Relaxed structures: Ge/Si0.78125Ge0.21875 on Si0.03125Ge0.96875(001)

Each layer is strained to the substrate's lattice, and an alloy is one quasirandom cell.

Bulk Si0.78125Ge0.21875, strained in its (001) plane (7 Ge and 25 Si atoms), relaxed in r2SCAN+rVV10:
32
Lattice="7.9804 0 0 0 7.9804 0 0 0 10.6887" pbc="T T T"
Si 0.001 0.008 0.679
Ge 3.994 4.006 0.693
Si 7.977 3.981 0.675
Si 3.989 7.966 0.697
Si 1.988 0.024 1.989
Si 5.993 -0.001 2.01
Si 1.968 3.966 2.014
Si 6.013 3.99 2.035
Si 1.989 1.984 3.332
Si 5.992 1.988 3.339
Ge 1.984 5.996 3.341
Si 5.996 5.991 3.349
Si 3.988 1.967 4.639
Si 0.004 1.988 4.664
Si 4.011 6.012 4.673
Si 7.96 5.993 4.698
Si 3.994 0.012 6.005
Si 7.978 0.008 6.001
Si 0.021 3.984 5.983
Ge 3.967 3.979 5.987
Si 1.987 0.023 7.317
Si 5.994 0.027 7.324
Si 1.966 3.969 7.343
Ge 6.015 3.964 7.35
Si 1.962 1.988 8.662
Si 6.017 1.962 8.684
Ge 1.986 5.994 8.685
Ge 5.993 6.02 8.708
Ge 3.99 1.965 9.998
Si 7.98 1.985 10.025
Si 3.986 6.014 10.046
Si 0.004 5.993 10.072

A superlattice of the two layers (57 Ge and 39 Si atoms), relaxed in r2SCAN:
96
Lattice="7.9804 0 0 0 7.9804 0 0 0 33.0027" pbc="T T T"
Ge 3.996 0.003 0.675
Ge 7.975 0.006 0.692
Ge 3.997 3.986 0.678
Ge 7.974 3.984 0.683
Ge 1.999 -0.001 2.1
Ge 5.981 0.006 2.112
Ge 1.996 3.99 2.097
Ge 5.984 3.983 2.11
Ge 1.997 1.995 3.517
Ge 5.983 1.995 3.532
Ge 1.997 5.984 3.517
Ge 5.984 5.984 3.519
Ge 0.003 1.994 4.94
Ge 3.987 1.995 4.943
Ge 0.001 5.985 4.936
Ge 3.99 5.984 4.938
Ge 0.001 3.991 6.356
Ge 3.989 3.991 6.358
Ge 0.001 7.979 6.357
Ge 3.989 7.979 6.358
Ge 5.986 0 7.775
Ge 1.996 3.991 7.775
Ge 5.985 3.99 7.773
Ge 1.995 7.979 7.776
Ge 1.996 1.996 9.193
Ge 5.985 1.996 9.193
Ge 1.996 5.984 9.193
Ge 5.985 5.984 9.193
Ge 0.001 1.997 10.61
Ge 3.99 1.995 10.614
Ge 0.001 5.983 10.609
Ge 3.99 5.985 10.613
Ge 0.002 -0.001 12.02
Ge 0.002 3.991 12.031
Ge 3.989 3.991 12.031
Ge 3.99 7.98 12.032
Ge 1.988 0 13.445
Ge 5.986 3.993 13.447
Ge 5.993 7.978 13.44
Ge 1.996 3.99 13.453
Ge 1.99 1.992 14.868
Ge 5.991 1.992 14.853
Ge 1.99 5.989 14.867
Ge 5.991 5.988 14.864
Ge 3.999 1.969 16.268
Ge 7.973 1.998 16.293
Ge -0.001 5.983 16.3
Ge 3.992 6.013 16.275
Si 3.997 0.004 17.658
Si 7.974 0.003 17.651
Ge 3.996 3.987 17.666
Si 7.976 3.987 17.669
Si 1.99 0.025 18.946
Si 5.991 0 18.982
Si 1.971 3.967 18.989
Si 6.01 3.992 19.013
Si 1.988 1.982 20.299
Si 5.993 1.988 20.312
Ge 1.989 6.001 20.309
Si 5.992 5.994 20.322
Si 0.004 1.987 21.634
Si 3.987 1.965 21.608
Si 4.011 6.016 21.647
Si 7.96 5.995 21.664
Si 3.993 0.013 22.978
Si 7.978 0.007 22.971
Si 0.022 3.985 22.95
Ge 3.966 3.979 22.956
Si 1.986 0.023 24.286
Si 5.995 0.027 24.293
Si 1.964 3.969 24.313
Ge 6.016 3.964 24.321
Si 1.96 1.987 25.63
Si 6.019 1.961 25.655
Ge 1.985 5.995 25.656
Ge 5.993 6.022 25.682
Si 0 1.983 26.996
Ge 3.988 1.964 26.965
Si 0.005 5.995 27.047
Si 3.983 6.015 27.018
Si 0.003 0.01 28.348
Si 7.977 3.978 28.33
Ge 3.993 4.004 28.351
Si 3.986 7.967 28.358
Si 1.992 0.025 29.662
Si 5.988 0.001 29.671
Si 1.965 3.963 29.669
Si 6.016 3.987 29.688
Si 1.991 1.993 31.002
Si 5.989 1.991 30.998
Ge 1.985 5.986 31.005
Si 5.995 5.988 30.999
Si 3.992 1.997 32.308
Si 7.978 1.989 32.318
Si 4.017 5.982 32.326
Si 7.952 5.99 32.346
